Relaxed structures from a DFT study of bis(bis(trimethylsilyl)amido)tin adsorbed on bare Cu(111)

They can include metastable forms and reference structures, such as a clean host or a free molecule. Learned potentials proposed many of the starting structures, and made any amorphous part.

The free adsorbate (C12H36N2Si4Sn), relaxed in rev-vdW-DF2:
55
C12H36N2Si4Sn
Sn -1.354 0.259 1.097
C -1.138 -2.8 2.531
Si 0.487 -1.854 2.717
C 0.559 -1.222 4.49
C 1.872 -3.1 2.449
N 0.549 -0.555 1.542
Si 2.057 0.212 1.092
C 1.743 1.904 0.327
C 3.135 0.528 2.61
C 3.075 -0.835 -0.099
H -2.025 -2.195 2.777
H -1.266 -3.199 1.513
H -1.14 -3.658 3.223
H 0.454 -2.052 5.207
H 1.506 -0.708 4.708
H -0.259 -0.509 4.683
H 1.842 -3.519 1.431
H 2.872 -2.673 2.61
H 1.753 -3.936 3.158
H 1.129 1.86 -0.582
H 2.709 2.369 0.069
H 1.242 2.577 1.043
H 2.622 1.176 3.337
H 3.43 -0.396 3.129
H 4.06 1.039 2.299
H 2.497 -1.166 -0.973
H 3.466 -1.734 0.399
H 3.939 -0.259 -0.468
C -3.92 1.866 -1.77
Si -2.094 2.161 -1.415
C -1.301 2.994 -2.906
C -1.998 3.397 0.011
N -1.251 0.689 -0.973
Si -0.722 -0.468 -2.175
C -0.431 -2.157 -1.394
C 0.842 0.084 -3.072
C -2.049 -0.733 -3.491
H -4.415 1.403 -0.903
H -4.072 1.202 -2.633
H -4.436 2.816 -1.981
H -1.368 2.39 -3.822
H -0.238 3.214 -2.722
H -1.811 3.95 -3.104
H -2.467 4.346 -0.299
H -2.534 3.063 0.914
H -0.958 3.622 0.291
H 0.338 -2.143 -0.61
H -0.115 -2.868 -2.175
H -1.36 -2.555 -0.952
H 1.219 -0.729 -3.713
H 0.641 0.949 -3.721
H 1.649 0.367 -2.383
H -2.985 -1.103 -3.047
H -2.281 0.179 -4.06
H -1.7 -1.489 -4.213

The free adsorbate (C12H36N2Si4Sn), relaxed in vdW-DF2:
55
C12H36N2Si4Sn
Sn -1.386 0.265 1.123
C -1.116 -2.857 2.566
Si 0.514 -1.889 2.755
C 0.591 -1.28 4.552
C 1.917 -3.135 2.47
N 0.566 -0.558 1.597
Si 2.077 0.227 1.138
C 1.763 1.933 0.364
C 3.171 0.547 2.662
C 3.105 -0.814 -0.074
H -2.001 -2.264 2.816
H -1.244 -3.247 1.552
H -1.111 -3.713 3.248
H 0.5 -2.117 5.253
H 1.529 -0.764 4.77
H -0.226 -0.582 4.763
H 1.895 -3.534 1.452
H 2.908 -2.706 2.639
H 1.802 -3.977 3.16
H 1.2 1.886 -0.569
H 2.725 2.41 0.153
H 1.221 2.593 1.051
H 2.662 1.18 3.394
H 3.476 -0.372 3.169
H 4.085 1.066 2.353
H 2.526 -1.142 -0.94
H 3.506 -1.707 0.411
H 3.955 -0.233 -0.446
C -3.96 1.928 -1.829
Si -2.118 2.197 -1.455
C -1.301 3.022 -2.957
C -2.019 3.452 -0.026
N -1.301 0.698 -1.001
Si -0.767 -0.479 -2.201
C -0.471 -2.182 -1.414
C 0.817 0.061 -3.103
C -2.098 -0.751 -3.533
H -4.47 1.48 -0.971
H -4.112 1.266 -2.684
H -4.456 2.878 -2.05
H -1.378 2.422 -3.866
H -0.241 3.221 -2.775
H -1.791 3.981 -3.156
H -2.474 4.397 -0.342
H -2.557 3.13 0.87
H -0.985 3.668 0.258
H 0.33 -2.182 -0.675
H -0.204 -2.895 -2.201
H -1.377 -2.564 -0.93
H 1.192 -0.755 -3.729
H 0.629 0.916 -3.756
H 1.616 0.342 -2.414
H -3.036 -1.105 -3.095
H -2.318 0.153 -4.107
H -1.755 -1.511 -4.243
